Relaxed structures from a DFT study of a vacancy of Ti in free-standing monolayer TiS3

They can include metastable forms and reference structures, such as a clean host or a free molecule. Learned potentials proposed many of the starting structures, and made any amorphous part.

A slab (S144Ti47, charge -1, net moment 1 μB), relaxed in HSE06:
191
Lattice="20.373 0 0 0 20.0266 0 0 0 22" pbc="T T F"
S 6.772 1.509 8.126
S 10.185 1.5 8.123
S 13.591 1.503 8.135
S 6.792 3.535 8.149
S 10.182 3.527 8.13
S 13.573 3.53 8.14
S 20.354 3.539 8.131
S 0.021 16.47 8.131
S 6.801 16.479 8.14
S 10.192 16.482 8.13
S 13.581 16.474 8.149
S 6.783 18.506 8.135
S 10.189 18.509 8.123
S 13.602 18.5 8.126
S 17.019 1.497 8.232
S 3.398 3.51 8.157
S 16.971 3.523 8.183
S -0.002 6.497 8.203
S 3.389 6.498 8.184
S 6.785 6.503 8.159
S 10.185 6.499 8.157
S 13.584 6.498 8.166
S 16.979 6.501 8.179
S 3.4 8.523 8.159
S 6.791 8.529 8.167
S 10.184 8.525 8.16
S 13.578 8.523 8.164
S 16.966 8.527 8.173
S 20.366 8.522 8.162
S 0.007 11.487 8.162
S 3.408 11.482 8.173
S 6.795 11.486 8.164
S 10.189 11.484 8.159
S 13.582 11.48 8.167
S 16.973 11.485 8.159
S 0.002 13.512 8.203
S 3.394 13.508 8.179
S 6.789 13.511 8.166
S 10.188 13.51 8.157
S 13.588 13.505 8.158
S 16.984 13.511 8.184
S 3.402 16.487 8.183
S 16.974 16.498 8.156
S 3.353 18.513 8.233
S 0.006 1.521 8.326
S 3.33 1.485 8.252
S 17.043 18.523 8.251
S 20.368 18.488 8.327
Ti 5.103 2.526 9.647
Ti 8.49 2.511 9.619
Ti 11.877 2.511 9.62
Ti 15.259 2.523 9.644
Ti 8.488 7.51 9.648
Ti 11.88 7.51 9.649
Ti 8.494 12.499 9.649
Ti 11.885 12.498 9.648
Ti 5.114 17.486 9.644
Ti 8.497 17.498 9.62
Ti 11.883 17.498 9.619
Ti 15.27 17.483 9.647
Ti 18.678 2.612 9.736
Ti 1.679 2.65 9.731
Ti 1.702 7.531 9.664
Ti 5.096 7.515 9.659
Ti 15.272 7.512 9.662
Ti 18.665 7.527 9.669
Ti 1.708 12.482 9.669
Ti 5.102 12.497 9.662
Ti 15.277 12.493 9.658
Ti 18.671 12.477 9.664
Ti 1.695 17.397 9.738
Ti 18.694 17.357 9.731
S 5.097 5.018 10.549
S 8.487 5.008 10.532
S 11.876 5.01 10.533
S 8.498 14.999 10.533
S 11.886 15.001 10.531
S 15.277 14.991 10.548
S 5.175 20.015 10.504
S 8.507 20.018 10.487
S 11.866 20.018 10.487
S 15.199 20.021 10.505
S 15.264 5.019 10.554
S 1.713 5.067 10.563
S 18.647 5.059 10.574
S 1.703 10.004 10.561
S 5.098 10.006 10.558
S 8.491 10.004 10.551
S 11.883 10.005 10.551
S 15.275 10.002 10.558
S 18.671 10.005 10.561
S 18.661 14.941 10.563
S 1.726 14.95 10.574
S 5.11 14.99 10.553
S 18.659 0.079 10.705
S 1.711 19.93 10.712
S 3.44 2.53 11.419
S 6.811 2.504 11.388
S 10.183 2.503 11.374
S 13.553 2.507 11.391
S 16.906 2.541 11.438
S 0.02 2.721 11.419
S 3.403 7.518 11.421
S 6.796 7.506 11.41
S 10.183 7.505 11.405
S 13.57 7.508 11.413
S 16.966 7.514 11.426
S 20.371 7.528 11.423
S 0.003 12.481 11.423
S 3.407 12.495 11.427
S 6.803 12.501 11.413
S 10.19 12.504 11.405
S 13.577 12.502 11.41
S 16.97 12.49 11.42
S 20.351 17.287 11.418
S 3.468 17.468 11.438
S 6.82 17.502 11.391
S 10.19 17.506 11.374
S 13.562 17.505 11.388
S 16.934 17.479 11.419
Ti 10.187 20.018 12.244
Ti 13.514 0.006 12.262
Ti 16.761 -0.001 12.311
Ti 3.405 5.017 12.325
Ti 6.795 5.007 12.295
Ti 10.179 5.005 12.287
Ti 13.563 5.012 12.298
Ti 16.953 5.014 12.332
Ti 20.369 5.048 12.329
Ti 0 10.004 12.32
Ti 3.402 10.006 12.319
Ti 6.796 10.004 12.311
Ti 10.187 10.004 12.306
Ti 13.577 10.005 12.311
Ti 16.972 10.003 12.319
Ti 0.004 14.961 12.329
Ti 3.42 14.995 12.332
Ti 6.811 14.997 12.298
Ti 10.194 15.004 12.287
Ti 13.578 15.002 12.295
Ti 16.969 14.992 12.325
Ti 3.613 20.011 12.31
Ti 6.86 20.003 12.262
S 19.018 0.552 12.737
S 1.361 19.45 12.745
S 8.572 1.003 13.746
S 11.801 19.006 13.746
S 5.308 0.995 13.809
S 11.885 1.004 13.765
S 15.245 1.009 13.843
S 18.656 3.938 13.757
S 1.69 3.998 13.805
S 5.093 3.991 13.795
S 8.481 3.987 13.782
S 11.863 3.987 13.779
S 15.243 4.001 13.806
S 1.722 6.034 13.811
S 5.119 6.017 13.802
S 8.496 6.013 13.783
S 11.869 6.013 13.788
S 15.249 6.027 13.802
S 1.699 9.012 13.827
S 5.1 8.988 13.801
S 8.492 8.992 13.8
S 11.88 8.991 13.798
S 15.271 8.995 13.809
S 18.671 8.97 13.783
S 1.703 11.038 13.784
S 5.102 11.014 13.809
S 8.493 11.018 13.798
S 11.881 11.017 13.8
S 15.273 11.021 13.8
S 18.675 10.997 13.827
S 5.124 13.982 13.802
S 8.504 13.996 13.788
S 11.877 13.996 13.782
S 15.254 13.992 13.802
S 18.651 13.975 13.811
S 5.13 16.008 13.807
S 8.51 16.022 13.779
S 11.892 16.022 13.782
S 15.28 16.018 13.794
S 18.683 16.011 13.805
S 1.717 16.071 13.757
S 5.127 19 13.844
S 8.488 19.005 13.765
S 15.065 19.014 13.808
S 2.032 0.949 13.857
S 18.654 5.965 13.877
S 1.719 14.044 13.876
S 18.342 19.062 13.857

A slab (S144Ti47), relaxed in HSE06:
191
Lattice="20.373 0 0 0 20.0266 0 0 0 22" pbc="T T F"
S 6.76 1.537 7.52
S 10.148 1.531 7.529
S 3.394 3.536 7.543
S 6.786 3.562 7.538
S 10.172 3.556 7.548
S 20.338 3.57 7.467
S 3.382 16.486 7.549
S 6.781 18.456 7.539
S 3.332 1.511 7.582
S 13.548 1.507 7.553
S 16.968 1.515 7.573
S 20.345 1.547 7.611
S 13.558 3.532 7.574
S 16.921 3.541 7.557
S 3.384 6.516 7.583
S 6.784 6.508 7.588
S 10.185 6.51 7.592
S 13.577 6.511 7.601
S 16.963 6.526 7.593
S 20.357 6.514 7.612
S 3.399 8.54 7.591
S 6.79 8.531 7.596
S 10.184 8.534 7.606
S 13.568 8.535 7.612
S 20.357 8.538 7.578
S 16.948 8.551 7.609
S 3.39 11.49 7.597
S 6.797 11.472 7.608
S 10.204 11.489 7.612
S 13.598 11.508 7.633
S 16.978 11.522 7.637
S 20.358 11.495 7.638
S 0.002 13.519 7.632
S 3.4 13.514 7.632
S 6.794 13.496 7.604
S 10.193 13.513 7.616
S 13.589 13.532 7.631
S 6.793 16.432 7.56
S 10.2 16.463 7.568
S 13.592 16.498 7.617
S 16.972 16.526 7.644
S 3.404 18.511 7.614
S 10.173 18.487 7.562
S 13.568 18.523 7.591
S 16.962 18.553 7.612
S 16.981 13.547 7.652
S 20.326 16.491 7.717
S 0.023 18.512 7.658
Ti 5.094 2.538 9.021
Ti 8.467 2.533 9.028
Ti 11.842 2.527 9.036
Ti 15.25 2.501 9.048
Ti 18.654 2.585 9.045
Ti 8.481 17.469 9.049
Ti 1.634 2.644 9.054
Ti 1.693 7.532 9.071
Ti 5.088 7.512 9.077
Ti 8.485 7.511 9.081
Ti 11.878 7.512 9.093
Ti 15.265 7.518 9.097
Ti 18.653 7.532 9.082
Ti 1.705 12.489 9.106
Ti 5.102 12.484 9.095
Ti 8.495 12.493 9.094
Ti 11.889 12.511 9.11
Ti 15.278 12.526 9.129
Ti 18.671 12.516 9.131
Ti 1.77 17.433 9.1
Ti 5.129 17.454 9.063
Ti 11.854 17.504 9.071
Ti 15.253 17.553 9.096
Ti 18.605 17.603 9.125
S 11.742 0.011 9.842
S 5.249 20.014 9.792
S 1.707 5.055 9.941
S 18.628 5.053 9.946
S 1.753 20.006 9.949
S 8.466 20.015 9.898
S 15.213 20.021 9.945
S 18.707 -0.001 9.977
S 5.082 5.004 9.953
S 8.478 5.014 9.953
S 11.873 5.002 9.968
S 15.255 4.997 9.974
S 1.695 10.005 9.993
S 5.091 9.995 9.99
S 8.49 10.001 9.992
S 11.885 10.01 10.001
S 15.273 10.019 10.007
S 18.663 10.017 10.004
S 1.725 14.957 10.017
S 5.097 14.981 9.987
S 8.492 14.985 9.975
S 11.89 15.016 9.996
S 15.283 15.039 10.03
S 18.674 15.022 10.057
S 20.341 2.684 10.745
S 3.386 2.487 10.805
S 6.779 2.506 10.79
S 10.144 2.508 10.794
S 13.549 2.48 10.815
S 16.956 2.506 10.806
S 3.389 7.499 10.836
S 6.784 7.499 10.835
S 10.178 7.502 10.843
S 20.365 7.518 10.83
S 6.8 17.482 10.822
S 10.162 17.499 10.823
S 13.572 7.503 10.854
S 16.961 7.512 10.851
S 0.007 12.486 10.879
S 3.408 12.48 10.861
S 6.796 12.49 10.851
S 10.186 12.503 10.858
S 13.579 12.522 10.879
S 16.973 12.523 10.891
S 0.034 17.281 10.883
S 3.407 17.489 10.873
S 13.573 17.543 10.874
S 16.953 17.566 10.913
Ti 17.067 0.009 11.543
Ti 3.744 19.962 11.464
Ti 13.306 19.983 11.529
Ti 3.389 4.985 11.722
Ti 6.782 4.991 11.709
Ti 10.172 4.992 11.717
Ti 13.57 4.982 11.739
Ti 16.956 4.992 11.734
Ti 20.356 5.017 11.685
Ti 3.396 9.979 11.75
Ti 6.79 9.99 11.746
Ti 6.804 14.989 11.737
Ti 10.18 15.006 11.741
Ti 6.84 19.987 11.697
Ti 10.071 19.983 11.691
Ti 10.184 9.999 11.751
Ti 13.576 10.005 11.762
Ti 16.967 9.999 11.764
Ti 20.368 9.982 11.755
Ti 0.022 14.9 11.815
Ti 3.427 14.955 11.772
Ti 13.567 15.025 11.773
Ti 16.964 15.012 11.801
S 1.296 0.162 11.932
S 0.224 18.495 12.512
S 15.073 0.798 13.09
S 11.76 0.997 13.114
S 1.679 3.892 13.112
S 5.037 0.982 13.153
S 8.436 0.988 13.215
S 15.272 3.948 13.22
S 5.087 3.971 13.203
S 8.476 3.969 13.189
S 11.868 3.973 13.219
S 18.68 3.957 13.162
S 5.085 5.996 13.198
S 8.47 5.993 13.209
S 11.861 5.998 13.209
S 15.258 5.981 13.219
S 18.659 5.983 13.221
S 1.698 8.932 13.203
S 5.097 8.97 13.236
S 8.489 8.979 13.233
S 11.879 8.987 13.243
S 18.672 8.969 13.238
S 5.088 10.995 13.233
S 8.479 11.004 13.237
S 11.874 11.012 13.245
S 15.272 11.019 13.245
S 18.673 10.994 13.249
S 5.139 13.97 13.247
S 8.503 13.992 13.235
S 11.878 14.007 13.246
S 5.102 15.995 13.239
S 8.479 16.017 13.219
S 11.856 16.033 13.242
S 15.258 16.08 13.243
S 5.059 18.982 13.195
S 8.477 18.988 13.245
S 11.915 19.01 13.205
S 1.692 5.916 13.262
S 15.273 8.992 13.254
S 1.694 10.957 13.268
S 1.769 13.921 13.275
S 18.677 13.978 13.308
S 15.266 14.052 13.299
S 1.701 15.949 13.278
S 18.669 16.005 13.289
S 18.276 0.894 13.421
S 17.531 19.111 13.831
S 15.577 19.458 14.533

A slab (S144Ti47, charge -2, net moment 2 μB), relaxed in HSE06:
191
Lattice="20.373 0 0 0 20.0266 0 0 0 22" pbc="T T F"
S 0 8.507 8.036
S 3.404 8.514 8.049
S 16.969 8.515 8.049
S 0 11.502 8.037
S 3.404 11.495 8.049
S 16.969 11.495 8.049
S 3.37 1.471 8.104
S 6.778 1.479 8.065
S 10.186 1.482 8.054
S 13.594 1.478 8.066
S 17.001 1.471 8.103
S 0 3.479 8.06
S 3.392 3.499 8.083
S 6.788 3.505 8.063
S 10.187 3.508 8.058
S 13.585 3.505 8.062
S 16.981 3.499 8.083
S 0 6.478 8.064
S 3.399 6.486 8.052
S 6.793 6.485 8.057
S 10.186 6.486 8.056
S 13.58 6.484 8.057
S 16.974 6.486 8.051
S 6.795 8.512 8.055
S 10.186 8.513 8.057
S 13.578 8.512 8.054
S 6.795 11.497 8.054
S 10.187 11.496 8.057
S 13.578 11.496 8.055
S 0 13.531 8.064
S 3.399 13.523 8.051
S 6.793 13.524 8.057
S 10.187 13.523 8.056
S 13.58 13.524 8.057
S 16.974 13.523 8.052
S -0.001 16.53 8.06
S 3.392 16.51 8.082
S 6.788 16.504 8.062
S 10.186 16.501 8.058
S 13.585 16.503 8.063
S 16.981 16.51 8.083
S 3.372 18.538 8.104
S 6.779 18.531 8.065
S 10.187 18.527 8.054
S 13.596 18.53 8.065
S 17.003 18.538 8.105
S 0 1.452 8.151
S 0 18.557 8.151
Ti 8.481 2.492 9.546
Ti 11.891 2.492 9.546
Ti 1.7 7.504 9.539
Ti 5.091 7.5 9.545
Ti 8.487 7.499 9.547
Ti 11.885 7.499 9.546
Ti 15.282 7.5 9.545
Ti 18.673 7.504 9.539
Ti 1.7 12.505 9.539
Ti 5.091 12.509 9.545
Ti 8.488 12.51 9.546
Ti 11.885 12.51 9.547
Ti 15.282 12.509 9.545
Ti 18.673 12.505 9.539
Ti 8.482 17.517 9.546
Ti 11.891 17.517 9.546
Ti 1.674 2.484 9.613
Ti 5.072 2.488 9.563
Ti 15.3 2.488 9.562
Ti 18.699 2.484 9.612
Ti 1.674 17.525 9.612
Ti 5.073 17.52 9.562
Ti 15.3 17.52 9.563
Ti 18.699 17.525 9.613
S 1.711 5.036 10.435
S 5.094 5.009 10.443
S 8.488 5.004 10.439
S 11.884 5.004 10.439
S 15.278 5.009 10.443
S 18.661 5.036 10.434
S 1.702 10.005 10.425
S 5.097 10.004 10.433
S 8.49 10.004 10.437
S 11.883 10.004 10.437
S 15.275 10.004 10.433
S 18.671 10.004 10.425
S 1.712 14.972 10.434
S 5.095 15 10.443
S 8.489 15.005 10.439
S 11.885 15.004 10.439
S 15.279 15 10.443
S 18.661 14.973 10.435
S 8.499 20.018 10.438
S 11.874 20.018 10.438
S 1.744 20.017 10.528
S 5.121 20.018 10.463
S 15.252 20.017 10.463
S 18.629 20.019 10.529
S 3.403 2.517 11.33
S 6.795 2.505 11.302
S 10.186 2.502 11.294
S 13.578 2.505 11.302
S 16.97 2.517 11.33
S -0.001 2.608 11.344
S 0 7.525 11.288
S 3.398 7.514 11.297
S 6.792 7.506 11.298
S 10.186 7.504 11.298
S 13.581 7.506 11.298
S 16.975 7.514 11.297
S 0 12.484 11.288
S 3.398 12.494 11.297
S 6.792 12.503 11.298
S 10.186 12.505 11.298
S 13.581 12.503 11.298
S 16.975 12.495 11.297
S 0.001 17.401 11.344
S 3.403 17.492 11.33
S 6.795 17.504 11.302
S 10.187 17.507 11.294
S 13.577 17.504 11.302
S 16.969 17.491 11.33
Ti 0 5.019 12.172
Ti 3.388 5.004 12.199
Ti 6.785 4.994 12.193
Ti 10.186 4.992 12.19
Ti 13.588 4.994 12.193
Ti 16.985 5.005 12.198
Ti 0 10.004 12.177
Ti 3.393 10.004 12.183
Ti 6.789 10.004 12.188
Ti 10.186 10.004 12.189
Ti 13.584 10.005 12.188
Ti 16.98 10.005 12.183
Ti 0 14.99 12.172
Ti 3.388 15.004 12.198
Ti 6.785 15.015 12.193
Ti 10.187 15.017 12.19
Ti 13.588 15.015 12.193
Ti 16.985 15.005 12.199
Ti 3.341 20.019 12.196
Ti 6.784 20.018 12.192
Ti 10.186 20.018 12.188
Ti 13.588 20.018 12.192
Ti 17.032 20.016 12.196
S 5.151 0.999 13.716
S 8.503 1.003 13.682
S 11.868 1.004 13.682
S 15.224 1 13.713
S 1.679 3.983 13.65
S 5.085 3.987 13.687
S 8.488 3.982 13.682
S 11.885 3.982 13.682
S 15.287 3.988 13.686
S 18.692 3.983 13.65
S 1.711 6.011 13.705
S 5.106 6.015 13.685
S 8.493 6.009 13.679
S 11.879 6.009 13.679
S 15.266 6.015 13.685
S 18.662 6.012 13.704
S 1.696 8.99 13.669
S 5.092 8.991 13.677
S 8.489 8.991 13.679
S 11.885 8.991 13.679
S 15.281 8.991 13.676
S 18.676 8.99 13.669
S 1.696 11.018 13.669
S 5.092 11.018 13.676
S 8.488 11.018 13.679
S 11.884 11.018 13.679
S 15.28 11.018 13.677
S 18.677 11.019 13.669
S 1.711 13.997 13.704
S 5.107 13.994 13.685
S 8.494 14 13.679
S 11.88 14 13.679
S 15.266 13.994 13.685
S 18.662 13.998 13.705
S 1.681 16.025 13.65
S 5.086 16.021 13.686
S 8.487 16.027 13.682
S 11.885 16.027 13.682
S 15.287 16.022 13.687
S 18.694 16.026 13.65
S 5.149 19.009 13.713
S 8.504 19.005 13.682
S 11.869 19.006 13.682
S 15.221 19.01 13.717
S 1.957 0.974 13.954
S 18.413 0.96 13.964
S 1.959 19.047 13.963
S 18.415 19.033 13.953

A slab (S144Ti47, charge +2), relaxed in rev-vdW-DF2:
191
Lattice="20.3789 0 0 0 19.9702 0 0 0 22" pbc="T T F"
S 20.336 3.545 7.891
S 3.364 1.491 7.976
S 6.787 1.491 7.978
S 10.174 1.472 8.003
S 13.567 1.472 8.003
S 16.972 1.478 8.011
S 20.347 1.494 8.04
S 3.406 3.545 7.984
S 6.8 3.545 8.004
S 10.174 3.527 8.012
S 13.551 3.527 8.012
S 16.931 3.534 8.005
S 0.002 6.464 8.047
S 3.399 6.483 8.005
S 6.799 6.467 8.016
S 10.197 6.465 8.021
S 13.592 6.469 8.024
S 16.986 6.484 8.011
S 3.414 8.536 8.022
S 6.803 8.52 8.023
S 10.191 8.519 8.029
S 13.575 8.522 8.028
S 16.963 8.538 8.025
S 20.377 8.517 7.985
S 6.799 11.435 8.042
S 10.199 11.447 8.037
S 3.398 11.456 8.023
S 13.599 11.454 8.048
S 16.993 11.471 8.05
S 0.014 13.492 8.045
S 6.804 13.489 8.036
S 10.201 13.501 8.044
S 3.353 16.442 8.029
S 6.76 16.398 8.042
S 10.16 16.426 8.026
S 13.56 16.432 8.039
S 6.785 18.453 8.019
S 10.175 18.483 8.03
S 13.568 18.489 8.034
S -0.002 11.438 8.068
S 3.41 13.508 8.072
S 13.598 13.508 8.051
S 16.996 13.525 8.073
S 16.959 16.458 8.076
S 3.398 18.5 8.081
S 16.955 18.518 8.078
S 20.37 18.48 8.114
S 20.302 16.425 8.178
Ti 5.095 2.522 9.476
Ti 8.485 2.505 9.505
Ti 11.867 2.5 9.507
Ti 15.257 2.503 9.502
Ti 18.657 2.545 9.499
Ti 1.647 2.611 9.47
Ti 1.705 7.512 9.506
Ti 5.102 7.491 9.515
Ti 8.497 7.488 9.521
Ti 11.888 7.489 9.526
Ti 15.28 7.496 9.522
Ti 18.672 7.51 9.51
Ti 1.711 12.454 9.548
Ti 5.108 12.458 9.54
Ti 8.502 12.465 9.536
Ti 11.894 12.473 9.542
Ti 5.107 17.428 9.54
Ti 8.486 17.443 9.529
Ti 11.863 17.457 9.527
Ti 15.238 17.469 9.545
Ti 15.288 12.482 9.552
Ti 18.688 12.473 9.56
Ti 1.715 17.407 9.56
Ti 18.585 17.534 9.595
S 5.179 19.965 10.307
S 1.721 5.036 10.38
S 5.098 4.987 10.402
S 8.492 4.987 10.412
S 11.878 4.986 10.415
S 15.267 4.99 10.409
S 18.648 5.02 10.387
S 1.707 9.978 10.431
S 5.101 9.971 10.431
S 8.499 9.978 10.431
S 11.892 9.982 10.433
S 15.286 9.987 10.436
S 18.68 9.985 10.434
S 5.099 14.959 10.449
S 8.496 14.967 10.435
S 11.889 14.976 10.439
S 1.772 19.958 10.353
S 8.436 19.959 10.398
S 11.81 19.963 10.395
S 15.189 19.967 10.412
S 1.719 14.921 10.476
S 15.288 14.98 10.459
S 18.694 14.989 10.505
S 18.647 19.964 10.49
S 20.369 2.696 11.194
S 3.393 2.494 11.267
S 6.782 2.49 11.284
S 10.171 2.484 11.296
S 13.561 2.486 11.294
S 16.948 2.502 11.289
S 0.001 7.494 11.288
S 3.401 7.476 11.297
S 6.797 7.48 11.301
S 10.191 7.482 11.307
S 13.587 7.485 11.308
S 16.982 7.487 11.303
S 0.007 12.447 11.34
S 3.411 12.45 11.328
S 6.802 12.469 11.321
S 10.193 12.476 11.322
S 13.587 12.483 11.33
S 16.985 12.484 11.339
S 6.776 17.464 11.324
S 10.168 17.472 11.319
S 13.556 17.482 11.329
S 0.016 17.232 11.398
S 3.372 17.458 11.358
S 16.928 17.481 11.367
Ti 3.627 0.002 11.98
Ti 13.518 0.004 12.143
Ti 16.988 0.015 12.059
Ti 6.831 0.001 12.203
Ti 0.004 5.024 12.158
Ti 3.398 4.984 12.189
Ti 6.794 4.992 12.189
Ti 10.188 4.992 12.198
Ti 13.581 4.994 12.196
Ti 16.98 4.998 12.187
Ti 0.004 9.952 12.216
Ti 3.404 9.952 12.217
Ti 6.801 9.967 12.213
Ti 10.194 9.975 12.215
Ti 13.587 9.978 12.217
Ti 16.982 9.969 12.217
Ti 6.806 14.953 12.223
Ti 10.188 14.965 12.22
Ti 13.57 14.97 12.229
Ti 10.163 19.967 12.187
S 1.036 0.307 12.311
Ti 0.02 14.849 12.308
Ti 3.419 14.915 12.252
Ti 16.967 14.955 12.258
S 0.618 18.357 13.056
S 1.697 3.863 13.587
S 18.718 3.92 13.615
S 4.989 1.04 13.653
S 8.453 1.031 13.705
S 11.827 1.028 13.7
S 5.103 3.963 13.693
S 8.496 3.959 13.688
S 11.899 3.964 13.698
S 15.308 3.955 13.674
S 5.088 6.016 13.677
S 8.478 6.012 13.696
S 11.872 6.017 13.695
S 15.265 6.008 13.702
S 18.664 5.973 13.72
S 1.705 8.869 13.658
S 5.106 8.936 13.719
S 8.5 8.942 13.71
S 11.892 8.948 13.713
S 15.286 8.949 13.718
S 18.683 8.92 13.702
S 5.099 10.989 13.706
S 8.493 10.996 13.713
S 11.89 11.002 13.715
S 15.289 11.004 13.71
S 18.686 10.974 13.72
S 1.751 13.815 13.739
S 5.129 13.919 13.74
S 8.502 13.936 13.722
S 11.879 13.944 13.724
S 5.116 15.974 13.729
S 8.495 15.991 13.719
S 11.881 15.999 13.724
S 15.276 16.015 13.714
S 5.004 18.949 13.666
S 8.473 18.941 13.708
S 11.868 18.954 13.717
S 1.698 5.916 13.757
S 1.703 10.922 13.766
S 18.655 13.911 13.793
S 15.261 13.96 13.764
S 1.737 15.878 13.815
S 18.69 15.966 13.763
S 15.035 1.024 13.878
S 15.076 18.997 13.946
S 17.881 0.991 14.093
S 17.785 18.986 14.109
